Relaxed structures from a DFT study of SiMe3(NMe2) adsorbed on amorphous SiO2 with 4.1 Si-CH3 per nm²

They can include metastable forms and reference structures, such as a clean host or a free molecule. Learned potentials proposed many of the starting structures, and made any amorphous part.

A slab (C11H39NO54Si30), relaxed in r2SCAN+rVV10 with the first 34 atoms held:
135
Lattice="12.0481 0 0 -0.1842 12.0409 0 0 0 32" pbc="T T F"
H 6.495 8.504 5
H 1.397 2.37 5.221
H 5.891 4.253 5.189
H 11.44 11.547 5.236
O 0.269 11.591 5.618
O 0.771 2.226 5.933
O 8.161 3.645 6.092
H 10.633 4.226 6.212
Si 6.606 3.958 6.436
Si 6.571 8.685 6.449
Si 0.771 0.764 6.654
O 7.192 10.182 6.744
H 2.94 4.14 6.884
Si 9.444 3.98 7.027
O 5.941 2.668 7.147
O 7.549 7.546 7.092
O 5.076 8.57 7.086
O 2.237 0.405 7.21
O 6.488 5.182 7.481
O 9.145 0.083 7.704
O 11.695 0.874 7.784
O 9.067 5.368 7.81
O 3.884 10.753 7.875
O 9.703 2.679 7.951
Si 7.654 6.183 7.968
Si 7.948 10.878 8
Si 3.326 0.06 8.346
Si 10.2 1.178 8.301
Si 4.285 9.267 8.312
O 8.806 9.659 8.647
O 2.967 8.441 8.835
O 6.863 11.426 9.101
O 5.329 9.28 9.562
O 2.308 11.819 9.685
Si 2.997 4.309 8.335
O 2.991 5.903 8.486
O 4.469 1.165 8.659
Si 5.356 2.519 8.667
O 4.365 3.744 8.986
O 1.774 3.637 9.165
O 7.325 6.456 9.525
Si 2.847 7.034 9.601
O 6.511 2.625 9.817
O 10.339 1.089 9.9
Si 9.221 9.483 10.204
O 1.421 6.818 10.35
O 10.702 10.04 10.439
O 11.706 3.284 10.578
O 4.142 7.036 10.592
Si 1.277 3.347 10.681
O 9.04 7.971 10.715
Si 7.107 11.458 10.712
O 9.019 3.143 10.819
Si 10.444 2.338 10.93
Si 4.982 8.403 10.919
Si 7.574 2.407 11.025
Si 7.7 7.087 10.962
Si 2.022 0.324 11.126
O 7.933 0.842 11.054
O 8.201 10.354 11.094
O 1.968 1.957 11.197
O 0.337 11.858 11.347
O 6.423 7.962 11.514
O 1.662 4.596 11.681
Si 11.465 10.605 11.743
Si 1.18 6.158 11.821
O 5.889 11.239 11.753
O 3.98 9.263 11.855
O 8.05 5.984 12.067
O 0.354 9.361 12.179
O 2.791 11.676 12.246
O 10.753 1.772 12.399
O 7.06 2.717 12.539
O 11.738 6.197 12.474
O 1.966 7.21 12.805
Si 3.387 10.323 12.933
O 10.429 11.188 12.865
H 10.423 4.341 13.158
H 3.861 2.527 13.26
H 8.939 3.475 13.259
Si 1.174 8.56 13.322
Si 6.003 11.2 13.415
Si 10.339 0.651 13.495
Si 8.574 5.854 13.616
C 9.501 4.26 13.734
H 7.096 9.066 13.706
H 8.312 10.332 13.718
O 8.778 0.96 13.831
H 4.085 4.854 13.798
Si 7.376 1.812 13.9
H 2.229 2.447 13.933
O 2.273 9.595 13.866
O 6.236 0.674 13.956
Si 11.306 6.68 14.014
O 9.716 6.998 13.962
C 7.309 10.079 14.049
O 4.562 10.689 13.95
C 3.3 2.366 14.188
O 0.064 8.064 14.383
H 3.505 1.348 14.519
H 2.466 4.913 14.489
H 6.35 5.362 14.529
H 6.693 7.089 14.569
H 9.755 3.961 14.748
C 3.518 4.689 14.723
C 7.126 6.1 14.735
H 0.377 0.713 14.775
H -0.014 4.469 14.934
C 11.365 0.836 15.009
H 7.281 10.083 15.142
N 3.704 3.33 15.195
C 11.846 5.473 15.314
H 11.226 1.824 15.453
C 7.183 2.759 15.456
H 6.15 3.123 15.485
H 3.863 5.414 15.462
H 7.859 3.591 15.614
H 11.1 0.087 15.757
H 0.722 5.845 15.758
H 7.399 6.027 15.789
H 11.108 5.395 16.116
H 7.305 2.053 16.281
H 5.044 0.986 16.601
H 3.375 0.45 16.76
H 1.085 2.388 16.883
Si 3.513 2.935 16.877
C 4.104 1.178 17.122
H 1.341 4.055 17.404
C 1.736 3.039 17.473
H 5.58 4.146 17.579
H 4.153 5.161 17.809
C 4.531 4.139 17.883
H 4.257 0.981 18.186
H 1.654 2.724 18.517
H 4.491 3.861 18.94

A slab (C11H39NO54Si30), relaxed in r2SCAN+rVV10 with the first 34 atoms held:
135
Lattice="12.0481 0 0 -0.1842 12.0409 0 0 0 32" pbc="T T F"
H 6.495 8.504 5
H 1.397 2.37 5.221
H 5.891 4.253 5.189
H 11.44 11.547 5.236
O 0.269 11.591 5.618
O 0.771 2.226 5.933
O 8.161 3.645 6.092
H 10.633 4.226 6.212
Si 6.606 3.958 6.436
Si 6.571 8.685 6.449
Si 0.771 0.764 6.654
O 7.192 10.182 6.744
H 2.94 4.14 6.884
Si 9.444 3.98 7.027
O 5.941 2.668 7.147
O 7.549 7.546 7.092
O 5.076 8.57 7.086
O 2.237 0.405 7.21
O 6.488 5.182 7.481
O 9.145 0.083 7.704
O 11.695 0.874 7.784
O 9.067 5.368 7.81
O 3.884 10.753 7.875
O 9.703 2.679 7.951
Si 7.654 6.183 7.968
Si 7.948 10.878 8
Si 3.326 0.06 8.346
Si 10.2 1.178 8.301
Si 4.285 9.267 8.312
O 8.806 9.659 8.647
O 2.967 8.441 8.835
O 6.863 11.426 9.101
O 5.329 9.28 9.562
O 2.308 11.819 9.685
Si 2.998 4.309 8.334
O 2.992 5.902 8.486
O 4.469 1.165 8.659
Si 5.356 2.518 8.667
O 4.364 3.744 8.986
O 1.774 3.637 9.164
O 7.325 6.456 9.526
Si 2.847 7.034 9.6
O 6.511 2.624 9.818
O 10.338 1.089 9.9
Si 9.22 9.482 10.204
O 1.421 6.819 10.349
O 10.701 10.04 10.439
O 11.706 3.284 10.578
O 4.142 7.036 10.592
Si 1.277 3.347 10.68
O 9.04 7.971 10.716
Si 7.107 11.458 10.712
O 9.019 3.143 10.819
Si 10.444 2.337 10.93
Si 4.981 8.403 10.919
Si 7.574 2.407 11.026
Si 7.7 7.087 10.962
Si 2.022 0.324 11.125
O 7.933 0.841 11.055
O 8.201 10.354 11.094
O 1.969 1.958 11.197
O 0.336 11.86 11.345
O 6.423 7.963 11.514
O 1.661 4.596 11.68
Si 11.465 10.606 11.743
Si 1.179 6.159 11.819
O 5.889 11.238 11.752
O 3.979 9.263 11.854
O 8.049 5.984 12.068
O 0.356 9.363 12.177
O 2.789 11.675 12.247
O 10.752 1.772 12.399
O 7.06 2.716 12.539
O 11.736 6.199 12.47
O 1.965 7.21 12.804
Si 3.386 10.323 12.933
O 10.429 11.188 12.865
H 10.422 4.34 13.155
H 3.851 2.508 13.27
H 8.939 3.472 13.259
Si 1.173 8.56 13.321
Si 6.002 11.199 13.415
Si 10.339 0.651 13.496
Si 8.573 5.852 13.617
C 9.5 4.259 13.732
H 7.094 9.065 13.703
H 8.311 10.33 13.718
O 8.778 0.959 13.833
H 4.095 4.846 13.774
Si 7.377 1.811 13.901
H 2.219 2.448 13.944
O 2.273 9.594 13.866
O 6.237 0.673 13.956
Si 11.306 6.679 14.011
O 9.716 6.996 13.962
C 7.307 10.077 14.048
O 4.561 10.689 13.95
C 3.289 2.366 14.201
O 0.061 8.065 14.38
H 3.489 1.353 14.549
H 2.471 4.92 14.452
H 6.351 5.359 14.536
H 6.696 7.087 14.579
H 9.756 3.961 14.746
C 3.52 4.697 14.697
C 7.128 6.097 14.739
H 0.379 0.714 14.772
H -0.012 4.467 14.926
C 11.366 0.835 15.009
H 7.279 10.079 15.141
N 3.698 3.345 15.191
C 11.853 5.471 15.308
H 3.862 5.431 15.428
H 11.228 1.822 15.455
C 7.181 2.759 15.456
H 6.15 3.127 15.483
H 7.86 3.588 15.617
H 0.735 5.841 15.743
H 11.103 0.084 15.756
H 7.406 6.021 15.792
H 11.123 5.397 16.116
H 7.298 2.052 16.282
H 5.04 1.02 16.613
H 3.373 0.49 16.811
H 1.088 2.433 16.9
Si 3.517 2.976 16.879
C 4.11 1.224 17.147
H 1.348 4.102 17.412
C 1.743 3.086 17.483
H 5.584 4.203 17.55
H 4.156 5.219 17.768
C 4.537 4.2 17.86
H 4.281 1.045 18.211
H 1.667 2.775 18.528
H 4.504 3.941 18.922

A slab (C11H39NO54Si30), relaxed in r2SCAN+rVV10 with the first 34 atoms held:
135
Lattice="12.0481 0 0 -0.1842 12.0409 0 0 0 32" pbc="T T F"
H 6.495 8.504 5
H 1.397 2.37 5.221
H 5.891 4.253 5.189
H 11.44 11.547 5.236
O 0.269 11.591 5.618
O 0.771 2.226 5.933
O 8.161 3.645 6.092
H 10.633 4.226 6.212
Si 6.606 3.958 6.436
Si 6.571 8.685 6.449
Si 0.771 0.764 6.654
O 7.192 10.182 6.744
H 2.94 4.14 6.884
Si 9.444 3.98 7.027
O 5.941 2.668 7.147
O 7.549 7.546 7.092
O 5.076 8.57 7.086
O 2.237 0.405 7.21
O 6.488 5.182 7.481
O 9.145 0.083 7.704
O 11.695 0.874 7.784
O 9.067 5.368 7.81
O 3.884 10.753 7.875
O 9.703 2.679 7.951
Si 7.654 6.183 7.968
Si 7.948 10.878 8
Si 3.326 0.06 8.346
Si 10.2 1.178 8.301
Si 4.285 9.267 8.312
O 8.806 9.659 8.647
O 2.967 8.441 8.835
O 6.863 11.426 9.101
O 5.329 9.28 9.562
O 2.308 11.819 9.685
Si 2.997 4.309 8.335
O 2.991 5.902 8.486
O 4.469 1.165 8.659
Si 5.356 2.518 8.667
O 4.364 3.744 8.986
O 1.774 3.637 9.164
O 7.325 6.456 9.525
Si 2.846 7.034 9.6
O 6.511 2.624 9.818
O 10.338 1.089 9.9
Si 9.22 9.483 10.204
O 1.42 6.819 10.349
O 10.701 10.041 10.439
O 11.706 3.284 10.578
O 4.141 7.036 10.592
Si 1.276 3.347 10.68
O 9.04 7.971 10.715
Si 7.106 11.458 10.712
O 9.018 3.144 10.819
Si 10.443 2.338 10.93
Si 4.981 8.403 10.919
Si 7.574 2.407 11.026
Si 7.699 7.087 10.962
Si 2.022 0.324 11.125
O 7.933 0.841 11.055
O 8.2 10.354 11.094
O 1.969 1.958 11.197
O 0.336 11.86 11.346
O 6.423 7.962 11.514
O 1.661 4.597 11.68
Si 11.463 10.608 11.743
Si 1.178 6.159 11.819
O 5.889 11.239 11.753
O 3.979 9.263 11.854
O 8.049 5.984 12.067
O 0.353 9.364 12.179
O 2.79 11.676 12.247
O 10.752 1.773 12.4
O 7.059 2.716 12.539
O 11.736 6.198 12.472
O 1.964 7.211 12.803
Si 3.386 10.322 12.933
O 10.428 11.19 12.865
H 10.421 4.34 13.159
H 3.854 2.527 13.272
H 8.936 3.475 13.258
Si 1.172 8.561 13.321
Si 6.002 11.199 13.415
Si 10.338 0.653 13.497
Si 8.572 5.854 13.617
C 9.498 4.259 13.734
H 7.097 9.066 13.701
H 8.312 10.333 13.719
O 8.777 0.962 13.834
H 4.089 4.859 13.782
Si 7.375 1.812 13.901
H 2.222 2.447 13.944
O 2.272 9.595 13.866
O 6.236 0.673 13.957
Si 11.305 6.679 14.012
O 9.715 6.998 13.961
C 7.308 10.078 14.048
O 4.561 10.688 13.95
C 3.292 2.374 14.202
H 2.459 4.921 14.448
O 0.061 8.064 14.381
H 3.502 1.362 14.547
H 6.349 5.361 14.533
H 6.692 7.089 14.574
H 9.751 3.96 14.748
C 3.508 4.705 14.701
C 7.125 6.099 14.737
H 0.377 0.716 14.774
H -0.02 4.467 14.931
C 11.364 0.837 15.01
H 7.278 10.079 15.14
N 3.691 3.355 15.195
C 11.848 5.472 15.311
H 3.838 5.442 15.435
H 11.225 1.824 15.455
C 7.176 2.76 15.457
H 6.145 3.126 15.484
H 7.853 3.591 15.616
H 0.73 5.841 15.745
H 11.1 0.086 15.757
H 7.401 6.025 15.79
H 11.117 5.402 16.119
H 7.296 2.054 16.283
H 5.033 1.03 16.628
H 3.365 0.499 16.811
H 1.074 2.451 16.895
Si 3.505 2.985 16.883
C 4.098 1.233 17.153
H 1.341 4.114 17.424
C 1.731 3.095 17.484
H 5.573 4.205 17.562
H 4.149 5.228 17.773
C 4.524 4.207 17.868
H 4.26 1.054 18.219
H 1.654 2.774 18.527
H 4.485 3.95 18.929

A slab (C11H39NO54Si30), relaxed in r2SCAN+rVV10 with the first 34 atoms held:
135
Lattice="12.0481 0 0 -0.1842 12.0409 0 0 0 32" pbc="T T F"
H 6.495 8.504 5
H 1.397 2.37 5.221
H 5.891 4.253 5.189
H 11.44 11.547 5.236
O 0.269 11.591 5.618
O 0.771 2.226 5.933
O 8.161 3.645 6.092
H 10.633 4.226 6.212
Si 6.606 3.958 6.436
Si 6.571 8.685 6.449
Si 0.771 0.764 6.654
O 7.192 10.182 6.744
H 2.94 4.14 6.884
Si 9.444 3.98 7.027
O 5.941 2.668 7.147
O 7.549 7.546 7.092
O 5.076 8.57 7.086
O 2.237 0.405 7.21
O 6.488 5.182 7.481
O 9.145 0.083 7.704
O 11.695 0.874 7.784
O 9.067 5.368 7.81
O 3.884 10.753 7.875
O 9.703 2.679 7.951
Si 7.654 6.183 7.968
Si 7.948 10.878 8
Si 3.326 0.06 8.346
Si 10.2 1.178 8.301
Si 4.285 9.267 8.312
O 8.806 9.659 8.647
O 2.967 8.441 8.835
O 6.863 11.426 9.101
O 5.329 9.28 9.562
O 2.308 11.819 9.685
Si 2.997 4.309 8.334
O 2.992 5.902 8.486
O 4.469 1.165 8.659
Si 5.356 2.518 8.667
O 4.364 3.744 8.986
O 1.774 3.637 9.164
O 7.325 6.456 9.525
Si 2.847 7.034 9.6
O 6.511 2.624 9.817
O 10.338 1.089 9.9
Si 9.221 9.482 10.204
O 1.421 6.819 10.349
O 10.702 10.04 10.439
O 11.706 3.284 10.578
O 4.142 7.036 10.592
Si 1.276 3.347 10.68
O 9.04 7.971 10.716
Si 7.107 11.458 10.712
O 9.019 3.143 10.819
Si 10.443 2.337 10.93
Si 4.981 8.403 10.919
Si 7.574 2.407 11.026
Si 7.7 7.087 10.962
Si 2.022 0.324 11.125
O 7.933 0.841 11.055
O 8.201 10.354 11.094
O 1.968 1.957 11.196
O 0.336 11.858 11.347
O 6.423 7.963 11.514
O 1.661 4.596 11.68
Si 11.464 10.606 11.743
Si 1.179 6.158 11.819
O 5.889 11.237 11.752
O 3.979 9.262 11.854
O 8.049 5.984 12.068
O 0.354 9.361 12.178
O 2.79 11.675 12.246
O 10.752 1.772 12.399
O 7.06 2.716 12.539
O 11.736 6.198 12.47
O 1.965 7.209 12.804
Si 3.386 10.322 12.933
O 10.428 11.188 12.865
H 10.422 4.339 13.158
H 3.852 2.47 13.273
H 8.938 3.473 13.258
Si 1.173 8.559 13.322
Si 6.002 11.198 13.415
Si 10.339 0.651 13.496
Si 8.573 5.852 13.616
C 9.499 4.258 13.733
H 7.094 9.065 13.704
H 8.311 10.33 13.718
O 8.778 0.96 13.833
H 4.091 4.808 13.768
Si 7.376 1.811 13.9
H 2.22 2.406 13.947
O 2.272 9.595 13.866
O 4.561 10.688 13.95
O 6.236 0.673 13.956
Si 11.306 6.678 14.011
O 9.716 6.996 13.962
C 7.307 10.077 14.049
C 3.29 2.329 14.204
H 2.467 4.884 14.446
O 0.062 8.063 14.381
H 6.35 5.36 14.534
H 3.494 1.317 14.556
H 6.695 7.087 14.578
H 9.752 3.959 14.747
C 3.516 4.662 14.692
C 7.127 6.097 14.738
H 0.377 0.711 14.773
H -0.014 4.465 14.925
C 11.365 0.835 15.008
H 7.279 10.081 15.141
N 3.696 3.312 15.191
C 11.852 5.469 15.308
H 3.858 5.4 15.42
H 11.229 1.823 15.453
C 7.18 2.759 15.456
H 6.146 3.117 15.487
H 7.852 3.595 15.611
H 0.733 5.838 15.744
H 11.1 0.085 15.756
H 7.405 6.021 15.791
H 11.12 5.395 16.115
H 7.309 2.054 16.282
H 5.075 1.014 16.639
H 3.414 0.459 16.813
H 1.098 2.359 16.905
Si 3.516 2.947 16.879
C 4.134 1.205 17.158
H 1.326 4.04 17.393
C 1.739 3.032 17.479
H 5.562 4.213 17.545
H 4.116 5.202 17.769
C 4.516 4.19 17.858
H 4.292 1.03 18.226
H 1.668 2.735 18.529
H 4.492 3.929 18.92
